Relaxed structures from a DFT study of the aqueous equilibrium [Ru(C3H4N2)(H2O)5]²⁺ ⇌ [Ru(C3H4N2)(OH)(H2O)4]⁺ + H⁺; ligand, in any protonation state: imidazole

They can include metastable forms and fragments. Learned potentials proposed many of the starting structures.

A dissolved species (3 C, 14 H, 2 N, 5 O and 1 Ru atoms, charge +2, singlet), relaxed in B3LYP-D4 in a continuum of water:
25
pbc="F F F"
Ru -0.549 0.406 -0.646
C 2.213 -0.872 2.288
C 1.783 -0.013 1.308
N 0.571 -0.467 0.814
C 0.274 -1.579 1.484
N 1.249 -1.848 2.381
H 3.101 -0.873 2.913
H 2.254 0.89 0.927
H -0.612 -2.192 1.344
O 1.215 0.765 -1.806
O -1.749 1.302 -2.24
O -0.885 -1.502 -1.55
O -2.345 0.132 0.475
O -0.306 2.316 0.292
H -0.13 -2.111 -1.494
H -2.243 0.324 1.422
H 1.873 0.052 -1.756
H 0.62 2.603 0.362
H -2.674 1.456 -1.987
H 1.039 0.882 -2.755
H 1.26 -2.645 3.014
H -1.095 -1.444 -2.497
H -2.681 -0.78 0.439
H -0.757 3.034 -0.184
H -1.425 2.164 -2.549

A dissolved species (3 C, 14 H, 2 N, 5 O and 1 Ru atoms, charge +2, singlet), relaxed in B3LYP-D4 in a continuum of water:
25
pbc="F F F"
Ru -0.658 0.48 0.459
C 2.704 -1.416 -1.262
C 2.102 -0.579 -0.356
N 0.737 -0.573 -0.59
C 0.518 -1.394 -1.615
N 1.688 -1.917 -2.043
H 3.743 -1.693 -1.415
H 2.55 0.016 0.435
H -0.449 -1.62 -2.059
O -1.96 -1.217 0.465
O 0.623 2.194 0.474
O 0.211 -0.119 2.317
O -1.562 1.14 -1.368
O -2.177 1.584 1.582
H 1.792 -2.573 -2.814
H -2.621 -1.189 1.177
H -1.507 -2.07 0.575
H 0.161 3.019 0.697
H 1.058 2.368 -0.377
H 0.566 -1.023 2.306
H 0.961 0.441 2.581
H -2.336 1.711 -1.228
H -1.887 0.412 -1.925
H -2.097 1.474 2.545
H -2.16 2.544 1.439

A dissolved species (3 C, 14 H, 2 N, 5 O and 1 Ru atoms, charge +2, singlet), relaxed in B3LYP-D4 in a continuum of water:
25
pbc="F F F"
Ru -0.116 0.594 0.644
C 0.59 -1.797 -2.773
C 0.626 -0.611 -2.082
N 0.091 -0.812 -0.82
C -0.261 -2.094 -0.751
N 0.029 -2.714 -1.916
H 0.909 -2.061 -3.778
H 0.994 0.36 -2.399
H -0.716 -2.587 0.105
O 0.557 -0.819 2.102
O -0.789 2.012 -0.811
O 1.9 1.237 0.319
O -0.381 2.083 2.221
O -2.134 -0.033 0.983
H 2.162 1.971 0.9
H 1.364 -1.295 1.843
H -2.22 -0.971 1.223
H -1.541 1.699 -1.341
H -0.434 2.999 1.902
H -1.082 2.856 -0.43
H -2.56 0.453 1.708
H 0.327 2.09 2.886
H 2.065 1.56 -0.583
H -0.144 -3.697 -2.118
H 0.764 -0.424 2.966

A dissolved species (3 C, 14 H, 2 N, 5 O and 1 Ru atoms, charge +2, singlet), relaxed in B3LYP-D4 in a continuum of water:
25
pbc="F F F"
Ru 0.084 0.883 0.128
C 0.165 -3.172 -1.075
C 0.251 -1.824 -1.32
N 0.071 -1.14 -0.129
C -0.123 -2.056 0.816
N -0.072 -3.293 0.274
H 0.25 -4.035 -1.729
H 0.43 -1.305 -2.258
H -0.296 -1.861 1.871
O -1.713 0.754 1.278
O 0.131 3.056 0.376
O -0.998 1.128 -1.704
O 1.941 1.064 -0.923
O 1.2 0.647 1.937
H -0.189 -4.165 0.787
H -2.242 1.569 1.258
H -2.319 0.051 0.988
H -0.693 3.507 0.128
H 0.308 3.342 1.288
H -1.459 1.981 -1.775
H -1.685 0.457 -1.854
H 2.037 1.921 -1.372
H 2.088 0.399 -1.617
H 0.758 1.02 2.717
H 2.073 1.073 1.911

A dissolved species with 12 outer waters (3 C, 38 H, 2 N, 17 O and 1 Ru atoms, charge +2, singlet), relaxed in B3LYP-D4 in a continuum of water:
61
pbc="F F F"
Ru 0.672 0.463 -0.628
C 1.651 -3.354 -2.162
C 1.441 -2.003 -2.297
N 1.121 -1.476 -1.057
C 1.148 -2.49 -0.195
N 1.462 -3.64 -0.832
H 1.918 -4.119 -2.887
H 1.499 -1.381 -3.185
H 0.942 -2.423 0.87
O -0.951 -0.184 0.628
O 0.195 2.579 -0.182
O -0.676 0.553 -2.312
O 2.322 1.105 -1.859
O 2.033 0.374 1.024
H 1.546 -4.569 -0.386
H -1.681 0.483 0.711
H -1.39 -1.03 0.342
H -0.617 2.817 -0.684
H -0.044 2.712 0.772
H -1.37 1.238 -2.151
H -1.14 -0.301 -2.495
H 2.544 2.043 -1.665
H 2.051 1.094 -2.81
H 1.541 0.36 1.879
H 2.675 1.128 1.083
O 2.546 3.673 -0.904
H 1.607 3.507 -0.642
H 2.575 4.538 -1.339
O -1.74 -1.913 -2.833
H -2.431 -2.026 -3.505
H -0.979 -2.425 -3.153
O 1.72 -6.231 0.337
H 2.262 -6.252 1.142
H 0.877 -6.63 0.605
O -5.174 1.168 2.245
H -5.248 0.228 2.477
H -5.304 1.635 3.085
O 0.213 -1.335 5.274
H 0.676 -2.176 5.131
H -0.666 -1.594 5.594
O 1.145 0.975 -4.319
H 0.346 0.882 -3.749
H 1.042 1.827 -4.769
O -0.613 2.772 2.397
H -0.387 3.509 2.983
H -0.275 1.948 2.829
O 3.849 2.39 1.117
H 3.833 2.887 1.949
H 3.479 3.004 0.441
O 0.23 0.284 3.045
H -0.325 -0.108 2.333
H 0.188 -0.318 3.825
O -2.799 1.767 1.004
H -2.221 2.263 1.622
H -3.635 1.561 1.486
O -2.227 2.592 -1.483
H -2.802 3.24 -1.915
H -2.648 2.354 -0.618
O -2.211 -2.42 -0.168
H -2.086 -2.353 -1.143
H -1.711 -3.208 0.096

A dissolved species (3 C, 13 H, 2 N, 5 O and 1 Ru atoms, charge +1, singlet), relaxed in B3LYP-D4 in a continuum of water:
24
pbc="F F F"
Ru -0.203 0.879 0.484
C 0.6 -2.19 -2.304
C 0.335 -0.888 -1.958
N 0.194 -0.805 -0.581
C 0.371 -2.038 -0.107
N 0.619 -2.895 -1.124
H 0.772 -2.664 -3.266
H 0.234 -0.013 -2.596
H 0.328 -2.334 0.939
O -1.757 -0.178 1.649
O 1.198 2.005 -0.539
O 1.312 0.426 1.935
O -0.657 2.733 1.584
O -1.702 1.432 -0.957
H -1.47 -0.437 2.539
H 1.695 1.446 -1.153
H -0.506 2.677 2.542
H 2.147 0.834 1.646
H -2.375 2.028 -0.588
H -1.298 1.935 -1.686
H -0.09 3.463 1.285
H 1.52 -0.517 2.046
H -2.054 -1.006 1.236
H 0.787 -3.894 -1.025

A dissolved species (3 C, 13 H, 2 N, 5 O and 1 Ru atoms, charge +1, singlet), relaxed in B3LYP-D4 in a continuum of water:
24
pbc="F F F"
Ru -0.102 0.853 0.5
C 1.104 -2.498 -1.775
C 1.337 -1.306 -1.135
N 0.154 -0.858 -0.568
C -0.776 -1.765 -0.862
N -0.232 -2.767 -1.591
H 1.758 -3.163 -2.332
H 2.264 -0.746 -1.04
H -1.823 -1.725 -0.572
O -1.198 -0.25 2.069
O 0.95 2.005 -0.859
O 1.797 0.545 1.458
O -0.403 2.728 1.614
O -1.996 1.189 -0.464
H -1.012 -1.204 2.072
H 1.012 1.546 -1.708
H -0.141 2.689 2.548
H 1.864 0.968 2.33
H -2.26 2.124 -0.442
H -1.991 0.955 -1.407
H 0.129 3.449 1.236
H 2.458 1.001 0.906
H -2.161 -0.189 1.963
H -0.734 -3.581 -1.94

A dissolved species (3 C, 13 H, 2 N, 5 O and 1 Ru atoms, charge +1, singlet), relaxed in B3LYP-D4 in a continuum of water:
24
pbc="F F F"
Ru -0.423 -0.194 0.866
C 2.007 0.331 -2.55
C 1.813 0.136 -1.204
N 0.452 0.079 -0.948
C -0.163 0.236 -2.119
N 0.751 0.392 -3.105
H 2.911 0.43 -3.145
H 2.548 0.035 -0.411
H -1.238 0.243 -2.282
O 1.011 1.139 1.76
O -1.846 -1.54 -0.023
O -1.786 1.513 0.531
O 0.775 -1.819 1.323
O -1.38 -0.539 2.82
H -2.202 1.515 -0.346
H -2.644 -1.653 0.52
H 1.411 -1.977 0.611
H -1.466 0.252 3.376
H 1.86 0.685 1.9
H 0.537 0.528 -4.09
H 0.742 1.436 2.645
H -1.338 2.372 0.591
H -0.875 -1.17 3.358
H -1.456 -2.43 -0.077

A dissolved species with 12 outer waters (3 C, 37 H, 2 N, 17 O and 1 Ru atoms, charge +1, singlet), relaxed in B3LYP-D4 in a continuum of water:
60
pbc="F F F"
Ru -0.347 -0.227 0.174
C 0.062 -3.78 -2.079
C -0.018 -2.415 -1.952
N -0.173 -2.095 -0.613
C -0.179 -3.245 0.055
N -0.04 -4.282 -0.804
H 0.183 -4.421 -2.948
H 0.022 -1.65 -2.72
H -0.283 -3.359 1.13
O -1.858 -0.917 1.614
O 1.095 0.495 -1.18
O 1.227 -0.699 1.57
O -0.499 1.816 1.039
O -1.894 0.234 -1.264
H -1.397 -1.371 2.363
H 1.878 -0.073 -1.144
H -1.334 1.897 1.55
H 1.528 0.129 2.019
H -2.541 0.928 -0.967
H -1.46 0.58 -2.092
H 0.228 1.925 1.694
H 2.012 -1.031 1.052
H -2.497 -1.588 1.246
H -0.018 -5.265 -0.541
O 1.427 2.998 -0.856
H 1.352 1.975 -0.994
H 0.711 3.169 -0.22
O -3.716 2.015 -0.377
H -3.468 2.929 -0.587
H -3.563 1.924 0.593
O -3.558 -2.731 0.608
H -4.477 -2.585 0.88
H -3.537 -2.531 -0.363
O 5.024 0.613 0.204
H 5.488 0.785 -0.629
H 4.514 1.44 0.389
O -0.327 0.941 -3.316
H 0.339 0.716 -2.592
H -0.228 1.911 -3.423
O 3.514 2.819 0.822
H 2.797 2.989 0.148
H 3.963 3.667 0.963
O 3.256 -1.44 0
H 3.714 -2.27 0.2
H 3.945 -0.73 0.069
O -3.297 -2.006 -1.998
H -2.786 -1.187 -1.781
H -2.638 -2.601 -2.391
O -0.206 -2.105 3.417
H -0.127 -1.688 4.287
H 0.481 -1.674 2.855
O 0.291 3.715 -3.267
H -0.447 4.315 -3.084
H 0.712 3.552 -2.386
O -2.969 1.462 2.194
H -2.691 0.513 2.137
H -3.343 1.6 3.077
O 1.767 1.745 2.598
H 2.483 2.2 2.086
H 1.902 1.967 3.531
